Relaxed surfaces of MoWTe4 (Cm)

Miller indices refer to the conventional cell with roughly a = 12.3 Å, b = 14.3 Å, c = 7.6 Å, beta = 105.7°. A slab's termination, or an adsorbate's site, needn't be the most stable one. Unless it was free, the lattice is the bulk crystal's, which may come from another functional.

A (001) slab (8 Mo, 32 Te and 8 W atoms), relaxed in r2SCAN with the first 16 atoms held:
48
Lattice="9.4325 0 0 -1.3479 9.3357 0 0 0 25.7735" pbc="T T F"
Te 5.391 0.779 10.951
Te 8.756 1.943 10.952
Te 2.694 3.111 10.954
Te 6.061 4.284 10.954
Te 0 5.447 10.951
Te 3.374 6.611 10.954
Te 6.736 7.779 10.956
Te 0.672 8.944 10.952
Te 7.408 0.386 14.822
Te 1.346 1.554 14.82
Te 4.713 2.728 14.819
Te 8.085 3.89 14.823
Te 2.026 5.055 14.819
Te 5.388 6.222 14.817
Te -0.676 7.387 14.822
Te 2.695 8.558 14.823
Te 5.391 0.779 7.376
Te 8.756 1.943 7.375
Te 2.694 3.111 7.374
Te 6.061 4.284 7.373
Te 0 5.446 7.376
Te 3.374 6.611 7.373
Te 6.736 7.779 7.371
Te 0.672 8.944 7.375
W 3.367 1.166 9.163
W 6.735 2.344 9.163
W 0.673 3.499 9.163
Mo 4.043 4.668 9.163
Mo 7.407 5.842 9.163
W 1.358 7.001 9.163
Mo 4.723 8.166 9.163
Mo 8.079 9.329 9.163
W 5.387 0.788 16.611
W 8.757 1.943 16.611
Mo 2.695 3.112 16.611
Mo 6.059 4.285 16.611
W 0.01 5.444 16.611
Mo 3.375 6.609 16.611
Mo 6.731 7.772 16.611
W 0.671 8.945 16.611
Te 7.408 0.386 18.398
Te 1.346 1.554 18.4
Te 4.713 2.728 18.401
Te 8.085 3.89 18.397
Te 2.026 5.055 18.401
Te 5.388 6.222 18.403
Te -0.676 7.387 18.398
Te 2.695 8.558 18.397

A (010) slab (8 Mo, 32 Te and 8 W atoms), relaxed in r2SCAN with the first 18 atoms held:
48
Lattice="7.7267 0 0 3.291 11.9031 0 0 0 29.0185" pbc="T T F"
Mo 0.823 2.974 12.719
Te 3.097 4.48 12.721
Te 7.37 5.435 12.721
W 2.469 8.93 12.726
Te 4.742 10.438 12.728
Te 9.02 11.391 12.728
Te 2.271 1.507 14.509
Te 6.552 2.459 14.509
W 1.644 5.946 14.5
Te 3.917 7.458 14.509
Te 8.197 8.411 14.509
W 3.29 11.898 14.518
W 0.824 2.978 16.292
Te 3.096 4.486 16.291
Te 7.375 5.44 16.291
Mo 2.468 8.926 16.299
Te 4.743 10.431 16.297
Te 9.016 11.386 16.297
Te 7.426 2.735 6.874
Te 2.291 1.926 7.099
Te 8.916 11.496 8.063
Te 4.93 10.308 8.153
W 0.337 0.678 8.633
Mo 1.144 3.436 9.099
Te 7.48 5.713 9.096
Te 3.435 4.621 9.283
W 10.444 9.981 9.706
Te 6.697 2.397 10.587
Te 2.216 1.449 10.729
Te 3.911 7.65 10.756
Te 8.259 8.583 10.787
Mo 9.376 6.03 10.958
Mo 3.242 11.717 11.156
Mo 1.597 5.765 17.862
Mo 7.731 0.079 18.061
Te 6.614 2.631 18.231
Te 2.265 1.698 18.262
Te 3.861 7.4 18.29
Te 8.343 8.348 18.432
W 8.798 4.029 19.312
Te 5.081 10.572 19.735
Mo 2.789 9.387 19.919
Te 9.125 11.665 19.922
W 1.983 6.629 20.385
Te 3.285 4.356 20.865
Te 7.271 5.544 20.956
Te 3.937 7.877 21.919
Te 9.071 8.687 22.144

A (111) slab (12 Mo, 48 Te and 12 W atoms), relaxed in r2SCAN with the first 42 atoms held:
72
Lattice="9.4325 0 0 0 13.1948 0 0 0 32.8476" pbc="T T F"
Te 3.374 6.726 11.981
Te 8.756 12.6 12.302
Mo 4.042 9.342 12.364
Te 6.736 5.761 12.639
Mo 7.406 8.373 13.026
Te 2.694 11.638 12.963
Te 0.672 4.802 13.3
Te 6.061 10.669 13.626
W 1.357 7.417 13.68
Te 4.043 3.836 13.962
Mo 4.722 6.455 14.338
Te 0 9.708 14.279
Te 7.408 2.875 14.618
Te 3.374 8.748 14.939
Mo 8.078 5.495 14.994
Te 1.346 1.91 15.276
Te 6.736 7.786 15.6
W 2.019 4.526 15.656
Te 4.713 0.94 15.937
W 5.386 3.554 16.321
Te 0.672 6.822 16.253
Te 8.085 13.178 16.596
Te 4.043 5.854 16.913
W 8.757 2.6 16.973
Te 2.026 12.214 17.251
Mo 2.694 1.635 17.633
Te 7.408 4.894 17.571
Te 5.388 11.25 17.908
Te 1.346 3.931 18.232
Mo 6.058 0.667 18.295
Te 8.756 10.291 18.569
Te 4.713 2.963 18.895
W 0.009 12.905 18.949
Te 2.695 9.325 19.231
Te 8.085 2.001 19.548
Mo 3.374 11.943 19.607
Te 6.06 8.363 19.887
Te 2.026 1.042 20.208
Mo 6.73 10.983 20.263
Te 9.431 7.398 20.545
Te 5.388 0.079 20.869
W 0.671 10.015 20.925
Te 8.475 1.724 7.801
Te 2.044 12.851 8.189
Te 5.443 11.433 8.56
Te 8.738 10.386 9.242
Mo 6.728 0.419 9.337
Te 6.703 3.149 9.341
Mo 9.021 12.923 9.738
Te 2.708 9.539 9.976
Te 1.995 1.238 10.365
W 3.497 12.05 10.442
Te 6.051 8.586 10.677
W 6.762 11.191 11.014
Te 0.005 7.678 11.335
Te 5.448 0.375 11.655
W 0.696 10.304 11.661
Te 3.753 6.406 21.126
Te 8.762 12.296 21.525
W 4.127 9.125 21.616
Te 6.844 4.659 22.167
W 7.146 8.454 22.173
Te 2.664 11.358 22.196
Te 1.05 4.51 22.728
Mo 1.801 7.157 22.76
Te 6.008 10.67 22.964
Mo 5.657 6.919 23.122
W 8.504 6.376 23.316
Te 0.049 9.166 23.557
Te 3.658 8.462 24.25
Te 1.161 5.848 25.081
Te 7.03 6.773 25.483

A (201) slab (12 Mo, 48 Te and 12 W atoms), relaxed in r2SCAN with the first 36 atoms held:
72
Lattice="13.1948 0 0 5.4883 11.9992 0 0 0 27.7562" pbc="T T F"
Te 10.993 2.823 11.517
Te 9.067 5.823 11.514
Te 7.14 8.823 11.517
Te 18.41 11.824 11.512
Te 6.083 1.787 12.096
Te 4.155 4.788 12.096
Te 15.423 7.793 12.102
Te 13.502 10.784 12.102
Mo 10.31 0.257 12.154
W 8.376 3.262 12.151
W 6.45 6.261 12.151
Mo 4.522 9.269 12.154
Te 13.881 2.56 13.585
Te 11.957 5.567 13.587
Te 10.036 8.558 13.587
Te 8.102 11.558 13.585
Te 8.975 1.527 14.169
W 11.267 3.009 14.227
Te 7.046 4.525 14.17
Mo 9.341 5.999 14.224
Te 5.122 7.527 14.169
W 7.423 8.994 14.227
Te 16.386 10.524 14.172
Mo 18.677 11.995 14.217
Te 3.579 2.298 15.656
Te 14.847 5.298 15.659
Te 12.922 8.299 15.654
Te 10.993 11.298 15.659
Te 11.862 1.263 16.238
Te 9.935 4.268 16.244
Te 8.014 7.259 16.244
Te 6.083 10.261 16.238
W 14.157 2.736 16.293
Mo 12.228 5.744 16.296
Mo 10.31 8.731 16.296
W 8.376 11.736 16.293
Te 15.816 5.948 6.258
Te 11.988 11.909 6.258
Te 14.581 9.364 7.343
Te 5.251 3.373 7.371
W 14.741 6.792 8.521
W 12.308 10.581 8.521
Mo 5.438 0.786 8.551
Mo 2.977 4.619 8.551
Te 13.536 4.485 8.985
Te 9.709 10.444 8.985
Te 10.086 0.141 9.389
Te 8.183 3.101 9.391
Te 6.224 6.152 9.391
Te 4.323 9.113 9.389
Te 3.279 2.106 9.872
Te 12.598 8.091 9.856
W 7.489 0.56 10.099
Mo 5.608 3.602 10.122
W 3.625 6.578 10.099
Mo 14.934 9.592 10.112
Te 6.443 2.023 17.908
Te 4.52 5.018 17.908
Te 15.781 8.012 17.94
Te 13.85 11.019 17.94
Te 1.526 0.98 18.325
Mo 3.808 2.446 18.326
Te 12.757 3.956 18.305
Te 10.865 6.978 18.333
Mo 13.143 8.441 18.317
Te 8.904 9.956 18.305
W 15.034 5.402 18.36
W 11.166 11.425 18.36
Te 4.568 0.811 20.378
Te 2.638 3.817 20.378
Te 13.917 6.803 20.366
Te 11.975 9.826 20.366
